Relaxed structures: TaNbS2F4

A uniaxial stress strained TaNbS2F4 along [100]. Positive strain is tensile. The atoms and the rest of the lattice relaxed, so that the only stress is the imposed one.

TaNbS2F4 (P4/mmm), -1% uniaxial strain along [100], relaxed in PBEsol (VASP):
{"group": "Pmmm", "cell": {"a": 4.011, "b": 4.054, "c": 9.349}, "sites": [["F", "1b", 0.5, 0, 0], ["F", "1d", 0.5, 0, 0.5], ["F", "1e", 0, 0.5, 0], ["F", "1g", 0, 0.5, 0.5], ["Nb", "1f", 0.5, 0.5, 0], ["S", "2t", 0.5, 0.5, 0.2518], ["Ta", "1h", 0.5, 0.5, 0.5]]}

TaNbS2F4 (P4/mmm), -2% uniaxial strain along [100], relaxed in PBEsol (VASP):
{"group": "Pmmm", "cell": {"a": 3.97, "b": 4.056, "c": 9.354}, "sites": [["F", "1b", 0.5, 0, 0], ["F", "1d", 0.5, 0, 0.5], ["F", "1e", 0, 0.5, 0], ["F", "1g", 0, 0.5, 0.5], ["Nb", "1f", 0.5, 0.5, 0], ["S", "2t", 0.5, 0.5, 0.2518], ["Ta", "1h", 0.5, 0.5, 0.5]]}

TaNbS2F4 (P4/mmm), -3% uniaxial strain along [100], relaxed in PBEsol (VASP):
{"group": "Pmmm", "cell": {"a": 3.93, "b": 4.059, "c": 9.359}, "sites": [["F", "1b", 0.5, 0, 0], ["F", "1d", 0.5, 0, 0.5], ["F", "1e", 0, 0.5, 0], ["F", "1g", 0, 0.5, 0.5], ["Nb", "1f", 0.5, 0.5, 0], ["S", "2t", 0.5, 0.5, 0.2518], ["Ta", "1h", 0.5, 0.5, 0.5]]}

TaNbS2F4 (P4/mmm), -3% uniaxial strain along [100], other dimensions held, relaxed in PBEsol (VASP):
{"group": "Pmmm", "cell": {"a": 3.93, "b": 4.051, "c": 9.344}, "sites": [["F", "1b", 0.5, 0, 0], ["F", "1d", 0.5, 0, 0.5], ["F", "1e", 0, 0.5, 0], ["F", "1g", 0, 0.5, 0.5], ["Nb", "1f", 0.5, 0.5, 0], ["S", "2t", 0.5, 0.5, 0.2518], ["Ta", "1h", 0.5, 0.5, 0.5]]}
